Relaxed structures: P6/mmm ZrB2(11-20) on F-43m GaP(100)

3 cells of ZrB2(11-20) on 4 of GaP(100), with [1-100] along [001]; the film is strained by +2.1% and −0.9% in the plane and −0.4% along its normal. The learned potential PET-MAD placed the film on the substrate, for up to three pairs of terminations. DFT then relaxed up to 6 Å on each side of the interface, with the rest of the substrate held and the rest of the film rigid, and the same atoms of each slab alone.

The interface (48 B, 28 Ga, 28 P and 24 Zr atoms), relaxed in r2SCAN+rVV10:
128
Lattice="3.8427 3.8427 0 -7.6854 7.6854 0 0 0 43.2" pbc="T T F"
Ga 1.922 1.923 6.721
Ga -1.921 5.766 6.721
P -1.916 3.591 6.851
P 1.925 4.096 6.851
P -5.759 7.434 6.851
P -1.918 7.939 6.851
Ga -3.838 3.842 8.298
Ga 0.003 3.841 8.299
Ga -7.681 7.685 8.298
Ga -3.84 7.684 8.299
P 0.007 1.92 9.683
P -3.836 5.762 9.683
P -0.002 5.763 9.682
P -3.845 9.605 9.682
Ga -1.92 1.922 11.03
Ga -5.763 5.765 11.03
Ga -1.917 5.763 11.038
Ga -5.759 9.606 11.038
P -1.921 3.843 12.391
P 1.921 3.843 12.391
P -5.764 7.685 12.391
P -1.921 7.685 12.391
Ga 0 0 13.75
Ga -3.843 3.843 13.75
Ga 0 3.843 13.75
Ga -3.843 7.685 13.75
P 0 1.921 15.108
P -3.843 5.764 15.108
P 0 5.764 15.108
P -3.843 9.607 15.108
Ga -1.921 1.921 16.467
Ga 1.921 1.921 16.467
Ga -5.764 5.764 16.467
Ga -1.921 5.764 16.467
P -1.921 3.843 17.825
P 1.921 3.843 17.825
P -5.764 7.685 17.825
P -1.921 7.685 17.825
Ga 0 0 19.192
Ga -3.843 3.843 19.18
Ga 0.011 3.777 19.178
Ga -3.855 7.751 19.178
P 0.046 5.701 20.475
P -3.891 5.828 20.476
P 0.096 1.87 20.604
P -3.943 9.658 20.604
Ga -1.923 5.764 21.721
Ga -1.868 1.879 21.85
Ga -1.978 9.649 21.85
Ga 1.919 1.922 22.173
P -2.222 3.829 23.008
P -1.629 7.699 23.009
P 1.981 3.929 23.497
P -5.834 7.6 23.498
Ga -0.472 4.469 24.3
Ga -3.381 7.062 24.3
Zr -2.546 2.642 25.395
Zr 3.837 3.844 25.371
Zr -1.309 8.889 25.395
B 1.273 3.742 25.476
B -5.127 7.788 25.477
B -0.009 2.573 25.584
B -2.587 5.202 25.593
B -1.269 6.329 25.593
B -3.846 8.958 25.584
B -0.664 1.921 27.044
Zr 1.915 1.923 26.999
B 1.921 4.502 26.993
B -5.776 7.029 26.994
B -3.191 9.61 27.044
B -3.233 4.489 27.053
Zr -0.649 4.482 27.083
Zr -3.206 7.049 27.083
B -0.622 7.042 27.053
B -0.008 2.559 28.637
B 1.275 3.839 28.606
Zr 3.836 3.844 28.604
Zr 1.275 6.409 28.62
B -5.131 7.692 28.606
B -3.848 8.972 28.637
Zr -1.287 8.965 28.62
B -2.572 5.127 28.651
B -1.283 6.404 28.651
B -0.646 1.921 30.202
Zr 1.915 1.923 30.205
B -3.211 4.485 30.21
Zr -0.643 4.483 30.217
B 1.919 4.484 30.189
B -5.775 7.047 30.189
Zr -3.213 7.048 30.217
B -0.644 7.046 30.211
B -3.21 9.61 30.202
B -0.007 2.563 31.78
B 1.274 3.844 31.78
Zr 3.836 3.844 31.78
B -2.568 5.125 31.78
B -1.287 6.406 31.78
Zr 1.274 6.406 31.78
B -5.13 7.687 31.78
B -3.849 8.968 31.78
Zr -1.287 8.968 31.78
B -0.646 1.922 33.343
B -3.208 4.484 33.343
B 1.917 4.484 33.344
B -5.77 7.046 33.343
B -0.645 7.046 33.344
B -3.207 9.608 33.344
Zr 1.915 1.923 33.361
Zr -0.646 4.485 33.361
Zr -3.208 7.047 33.361
B 0.001 2.567 34.938
B 1.269 3.836 34.937
Zr 3.838 3.844 34.936
B -2.561 5.129 34.938
B -1.293 6.398 34.937
Zr 1.277 6.406 34.936
B -5.123 7.691 34.938
B -3.855 8.959 34.937
Zr -1.285 8.967 34.936
B -0.688 1.878 36.398
B -3.25 4.44 36.398
B 1.957 4.525 36.396
B -5.811 7.001 36.398
B -0.605 7.087 36.396
B -3.167 9.649 36.396
Zr 1.916 1.924 36.53
Zr -0.646 4.486 36.53
Zr -3.208 7.048 36.53

The strained slab of P6/mmm ZrB2(11-20) alone (48 B and 24 Zr atoms), relaxed in r2SCAN+rVV10:
72
Lattice="3.8427 3.8427 0 -7.6854 7.6854 0 0 0 25.6" pbc="T T F"
Zr 3.832 3.845 7.234
Zr 1.27 6.408 7.234
Zr -1.29 8.968 7.234
B 0.036 2.612 7.384
B 1.221 3.797 7.385
B -2.526 5.174 7.384
B -1.34 6.359 7.385
B -5.087 7.736 7.385
B -3.902 8.92 7.385
B -0.665 1.911 8.83
Zr 1.91 1.924 8.831
B -3.226 4.473 8.831
Zr -0.652 4.486 8.831
B 1.923 4.499 8.83
B -5.788 7.034 8.83
Zr -3.213 7.047 8.831
B -0.639 7.06 8.831
B -3.2 9.622 8.83
B -0.012 2.564 10.435
B 1.27 3.845 10.435
Zr 3.831 3.845 10.435
B -2.573 5.126 10.435
B -1.292 6.407 10.435
Zr 1.27 6.407 10.435
B -5.135 7.688 10.435
B -3.854 8.969 10.435
Zr -1.292 8.969 10.435
B -0.653 1.923 12.007
Zr 1.91 1.924 12.02
B -3.215 4.485 12.008
Zr -0.652 4.486 12.02
B 1.911 4.487 12.007
B -5.777 7.046 12.007
Zr -3.214 7.048 12.02
B -0.651 7.048 12.008
B -3.213 9.61 12.007
B -0.012 2.564 13.585
B 1.269 3.845 13.585
Zr 3.831 3.845 13.585
B -2.573 5.126 13.585
B -1.292 6.407 13.585
Zr 1.269 6.407 13.585
B -5.135 7.688 13.585
B -3.854 8.969 13.585
Zr -1.292 8.969 13.585
B -0.651 1.923 15.148
B -3.213 4.485 15.148
B 1.912 4.485 15.149
B -5.775 7.047 15.148
B -0.65 7.047 15.149
B -3.212 9.609 15.149
Zr 1.91 1.924 15.166
Zr -0.651 4.486 15.166
Zr -3.213 7.048 15.166
B -0.004 2.569 16.743
B 1.264 3.837 16.742
Zr 3.833 3.845 16.741
B -2.566 5.13 16.743
B -1.298 6.399 16.742
Zr 1.272 6.407 16.741
B -5.128 7.692 16.743
B -3.86 8.96 16.742
Zr -1.29 8.969 16.741
B -0.693 1.879 18.203
B -3.255 4.441 18.203
B 1.952 4.527 18.201
B -5.816 7.003 18.203
B -0.61 7.088 18.201
B -3.172 9.65 18.201
Zr 1.911 1.925 18.335
Zr -0.651 4.487 18.335
Zr -3.213 7.049 18.335

The interface (48 B, 28 Ga, 28 P and 24 Zr atoms), relaxed in r2SCAN+rVV10:
128
Lattice="3.8427 3.8427 0 -7.6854 7.6854 0 0 0 44.8" pbc="T T F"
P -1.919 3.831 6.799
P -5.761 7.674 6.799
Ga -3.376 3.841 8.492
Ga -0.467 3.842 8.496
Ga -7.219 7.684 8.492
Ga -4.31 7.685 8.496
P 0.002 1.92 9.774
P -3.841 5.763 9.774
P 0 5.765 9.774
P -3.843 9.608 9.774
Ga 1.923 1.947 11.154
Ga 1.922 5.737 11.153
Ga -1.92 5.79 11.154
Ga -1.92 9.58 11.153
P -1.922 3.842 12.497
P 1.921 3.842 12.523
P -5.765 7.684 12.497
P -1.922 7.685 12.523
Ga 0 0 13.863
Ga -3.843 3.843 13.863
Ga 0 3.843 13.863
Ga -3.843 7.685 13.863
P 0 1.921 15.221
P -3.843 5.764 15.221
P 0 5.764 15.221
P -3.843 9.607 15.221
Ga -1.921 1.921 16.58
Ga 1.921 1.921 16.58
Ga -5.764 5.764 16.58
Ga -1.921 5.764 16.58
P -1.921 3.843 17.939
P 1.921 3.843 17.939
P -5.764 7.685 17.939
P -1.921 7.685 17.939
Ga 0 0 19.297
Ga -3.843 3.843 19.297
Ga 0 3.843 19.297
Ga -3.843 7.685 19.297
P 0.072 1.941 20.579
P -3.892 5.761 20.672
P -0.095 5.777 20.66
P -3.773 9.567 20.686
Ga -1.889 2.008 21.797
Ga -5.726 9.556 21.983
Ga -2.054 5.79 22.105
Ga -1.88 9.521 22.171
P 2.05 3.95 23.067
P -2.006 3.777 23.318
P -5.856 7.662 23.421
P -1.928 7.582 23.672
Ga 0.06 4.303 24.212
Ga -0.175 0.261 24.814
Ga 0.209 6.785 24.848
Ga -4.052 8.264 24.775
P 0.883 2.444 25.394
P -4.121 5.632 26.013
Zr -2.058 7.352 26.873
B -3.293 3.486 27.011
Zr 0.46 4.737 26.96
Zr -4.634 9.908 26.97
B -0.733 0.871 27.085
B -2.088 4.773 27.063
B -5.826 6.06 27.07
B -4.631 7.329 27.052
B 0.452 2.134 27.191
Zr -1.459 2.845 28.525
B -0.167 6.693 28.53
B 1.141 2.833 28.606
B 2.396 4.086 28.571
Zr -3.955 5.398 28.628
B -1.429 5.433 28.557
Zr -6.509 7.935 28.559
B -3.928 7.961 28.556
B -2.657 9.212 28.551
B -0.777 0.91 30.147
B -3.335 3.475 30.146
Zr 0.491 4.763 30.144
Zr -4.603 9.87 30.149
B 0.5 2.187 30.157
B -2.054 4.764 30.164
B -5.883 6.033 30.165
B -4.603 7.318 30.161
Zr -2.048 7.318 30.162
Zr -1.417 2.833 31.726
B 1.146 2.833 31.726
B 2.424 4.111 31.726
Zr -3.969 5.396 31.745
B -1.413 5.398 31.734
B -0.134 6.676 31.725
Zr -6.539 7.958 31.732
B -3.97 7.96 31.731
B -2.69 9.238 31.732
B -0.773 0.913 33.307
B 0.508 2.194 33.307
B -3.335 3.474 33.307
B -2.054 4.755 33.307
Zr 0.508 4.755 33.307
B -5.897 6.036 33.307
B -4.616 7.317 33.307
Zr -2.054 7.317 33.307
Zr -4.616 9.879 33.307
Zr -1.413 2.834 34.888
B 1.15 2.834 34.871
B 2.43 4.114 34.87
Zr -3.975 5.396 34.888
B -1.411 5.395 34.871
B -0.132 6.676 34.87
Zr -6.537 7.958 34.888
B -3.973 7.957 34.871
B -2.694 9.238 34.87
B -0.766 0.917 36.465
B 0.502 2.185 36.464
B -3.328 3.479 36.465
B -2.06 4.747 36.464
Zr 0.51 4.755 36.462
B -5.89 6.04 36.465
B -4.621 7.309 36.464
Zr -2.052 7.317 36.462
Zr -4.614 9.879 36.462
B 1.19 2.875 37.923
B 2.388 4.07 37.925
B -1.372 5.437 37.923
B -0.173 6.632 37.925
B -3.933 7.998 37.923
B -2.735 9.194 37.925
Zr -1.413 2.835 38.057
Zr -3.975 5.397 38.057
Zr -6.536 7.959 38.057
